Relaxed surfaces of NiCo3Si4 (Pm)

Miller indices refer to the conventional cell with roughly a = 5.2 Å, b = 3.0 Å, c = 5.9 Å, beta = 90.1°. A slab's termination, or an adsorbate's site, needn't be the most stable one. Unless it was free, the lattice is the bulk crystal's, which may come from another functional.

A (011) slab (24 Co, 8 Ni and 32 Si atoms), relaxed in r2SCAN with the first 32 atoms held:
64
Lattice="5.3248 0 0 -0.0114 13.1836 0 0 0 23.5595" pbc="T T F"
Si 4.32 2.298 9.639
Si 4.314 8.89 9.639
Si 3.627 5.625 9.654
Si 3.621 12.216 9.654
Co 0.024 0.374 10.321
Co 2.642 3.671 10.322
Co 0.018 6.966 10.321
Co 2.636 10.262 10.322
Co 2.683 0.962 10.614
Ni 5.301 4.258 10.614
Co 2.677 7.554 10.614
Ni 5.296 10.85 10.614
Si 0.999 2.303 11.281
Si 1.676 5.62 11.291
Si 0.993 8.895 11.281
Si 1.67 12.211 11.291
Si 4.32 0.99 12.268
Si 3.627 4.317 12.283
Si 4.314 7.582 12.268
Si 3.621 10.908 12.283
Co 2.642 2.363 12.951
Co 0.018 5.658 12.95
Co 2.636 8.954 12.951
Co 0.012 12.249 12.95
Ni 5.301 2.95 13.243
Co 2.677 6.245 13.243
Ni 5.296 9.542 13.243
Co 2.672 12.837 13.243
Si 0.999 0.995 13.91
Si 1.676 4.311 13.921
Si 0.993 7.587 13.91
Si 1.67 10.903 13.921
Si 3.621 0.367 7.195
Si 4.337 3.632 7.2
Si 3.616 6.958 7.195
Si 4.331 10.224 7.2
Co 5.314 1.705 7.772
Co 2.699 5.006 7.75
Co 5.308 8.297 7.772
Co 2.694 11.598 7.75
Co 2.719 2.277 7.995
Ni 5.268 5.593 7.957
Co 2.714 8.869 7.995
Ni 5.262 12.184 7.957
Si 1.044 3.658 8.542
Si 1.038 10.249 8.542
Si 1.64 0.355 8.566
Si 1.635 6.947 8.566
Si 3.675 2.979 15.005
Si 4.268 6.26 14.987
Si 3.669 9.571 15.005
Si 4.263 12.852 14.987
Co 2.568 1.047 15.565
Co 0.064 4.336 15.567
Co 2.563 7.639 15.565
Co 0.058 10.928 15.567
Ni 5.316 1.628 15.826
Co 2.653 4.912 15.801
Ni 5.31 8.22 15.826
Co 2.648 11.504 15.801
Si 0.981 6.24 16.327
Si 0.975 12.832 16.327
Si 1.696 2.982 16.369
Si 1.69 9.573 16.369

A (10-1) slab (18 Co, 6 Ni and 24 Si atoms), relaxed in r2SCAN with the first 20 atoms held:
48
Lattice="2.9365 0 0 0 15.8899 0 0 0 24.8901" pbc="T T F"
Si 0 3.146 9.969
Si 0 11.091 9.969
Si 1.468 1.257 10.965
Si 1.468 9.202 10.965
Si 1.468 5.773 11.412
Si 1.468 13.718 11.412
Co 1.468 3.511 11.684
Co 0 7.511 11.652
Co 1.468 11.456 11.684
Co 0 15.456 11.652
Co 1.468 1.243 13.219
Ni 0 5.243 13.189
Co 1.468 9.188 13.219
Ni 0 13.188 13.189
Si 0 2.976 13.433
Si 0 10.921 13.433
Si 0 7.526 13.925
Si 0 15.471 13.925
Si 1.468 5.637 14.921
Si 1.468 13.582 14.921
Si 1.468 4.958 7.073
Si 1.468 12.903 7.073
Si 1.468 1.385 7.454
Si 1.468 9.33 7.454
Co 0 3.182 7.695
Co 0 11.127 7.695
Co 1.468 7.106 7.826
Co 1.468 15.051 7.826
Ni 0 0.887 9.256
Co 1.468 4.796 9.311
Ni 0 8.832 9.256
Co 1.468 12.741 9.311
Si 0 6.559 9.445
Si 0 14.504 9.445
Si 1.468 2.197 15.384
Si 1.468 10.142 15.384
Co 0 3.958 15.562
Co 1.468 7.876 15.629
Co 0 11.903 15.562
Co 1.468 15.821 15.629
Ni 0 1.649 17.042
Ni 0 9.594 17.042
Co 1.468 5.557 17.184
Co 1.468 13.502 17.184
Si 0 7.326 17.35
Si 0 15.271 17.35
Si 0 3.815 17.821
Si 0 11.76 17.821

A (010) slab (24 Co, 8 Ni and 32 Si atoms), relaxed in r2SCAN:
64
Lattice="5.3248 0 0 -0.0114 11.8032 0 0 0 25.7659" pbc="T T F"
Si 3.613 5.628 7.107
Co 2.686 7.663 7.147
Si 0.997 9.078 7.144
Co 0.001 7.073 7.159
Ni 5.251 4.72 8.444
Si 1.632 6.192 8.4
Si 4.271 8.558 8.408
Co 2.696 4.128 8.548
Co 2.547 10.026 8.511
Si 1.694 0.309 8.645
Si 4.33 2.642 8.65
Ni -0.006 10.636 8.551
Co 0.031 1.144 9.941
Si 1.032 3.323 9.862
Si 3.645 5.563 9.939
Co 0.012 7.074 9.942
Co 2.678 7.682 9.923
Si 3.657 11.453 9.881
Co 2.687 1.818 9.952
Si 1.002 9.175 9.961
Si 1.691 0.382 11.437
Si 4.333 2.569 11.438
Co 2.646 4.102 11.413
Ni 5.308 4.749 11.399
Si 1.675 6.279 11.384
Si 4.308 8.469 11.388
Co 2.638 10.015 11.402
Ni 5.297 10.662 11.414
Co 0.025 1.154 12.895
Co 2.685 1.808 12.89
Si 1.005 3.312 12.878
Si 3.632 5.552 12.878
Co 0.019 7.055 12.871
Co 2.679 7.71 12.876
Si 0.999 9.213 12.887
Si 3.626 11.453 12.888
Si 1.685 6.284 14.329
Si 4.328 8.471 14.328
Si 1.68 0.378 14.382
Si 4.313 2.567 14.378
Co 2.644 4.114 14.363
Ni 5.303 4.761 14.352
Co 2.64 10.004 14.353
Ni 5.303 10.651 14.366
Co 0.018 1.173 15.824
Co 2.683 1.781 15.843
Si 1.007 3.274 15.805
Co 0.025 7.046 15.825
Co 2.682 7.72 15.813
Si 3.639 11.465 15.827
Si 3.663 5.551 15.885
Si 1.026 9.225 15.904
Si 1.689 6.211 17.121
Si 4.324 8.544 17.116
Ni -0.001 4.734 17.214
Co 2.691 10.03 17.217
Co 2.553 4.125 17.255
Ni 5.246 10.622 17.322
Si 1.637 0.291 17.365
Si 4.277 2.657 17.358
Co 0.006 1.172 18.606
Co 2.692 1.762 18.619
Si 1.002 3.177 18.622
Si 3.607 11.53 18.659

A (101) slab (18 Co, 6 Ni and 24 Si atoms), relaxed in r2SCAN with the first 20 atoms held:
48
Lattice="2.9365 0 0 0 15.9051 0 0 0 24.9129" pbc="T T F"
Si 0 4.418 10
Si 0 12.37 10
Si 1.468 6.263 10.962
Si 1.468 14.216 10.962
Si 1.468 1.787 11.456
Si 1.468 9.74 11.456
Ni 0 0.024 11.671
Co 1.468 4.028 11.701
Ni 0 7.977 11.671
Co 1.468 11.981 11.701
Co 0 2.297 13.209
Co 1.468 6.302 13.239
Co 0 10.25 13.209
Co 1.468 14.255 13.239
Si 0 4.559 13.427
Si 0 12.512 13.427
Si 0 0.034 13.951
Si 0 7.987 13.951
Si 1.468 1.88 14.913
Si 1.468 9.833 14.913
Si 1.468 2.581 7.076
Si 1.468 10.534 7.076
Si 1.468 6.16 7.5
Si 1.468 14.113 7.5
Ni 0 4.359 7.724
Ni 0 12.312 7.724
Co 1.468 0.445 7.812
Co 1.468 8.397 7.812
Co 1.468 2.739 9.338
Co 0 6.668 9.261
Co 1.468 10.691 9.338
Co 0 14.621 9.261
Si 0 0.981 9.436
Si 0 8.934 9.436
Si 1.468 5.373 15.431
Si 1.468 13.325 15.431
Ni 0 3.579 15.555
Ni 0 11.532 15.555
Co 1.468 7.618 15.651
Co 1.468 15.57 15.651
Co 0 5.877 17.059
Co 0 13.83 17.059
Co 1.468 1.986 17.19
Co 1.468 9.938 17.19
Si 0 0.179 17.389
Si 0 8.132 17.389
Si 0 3.733 17.813
Si 0 11.686 17.813
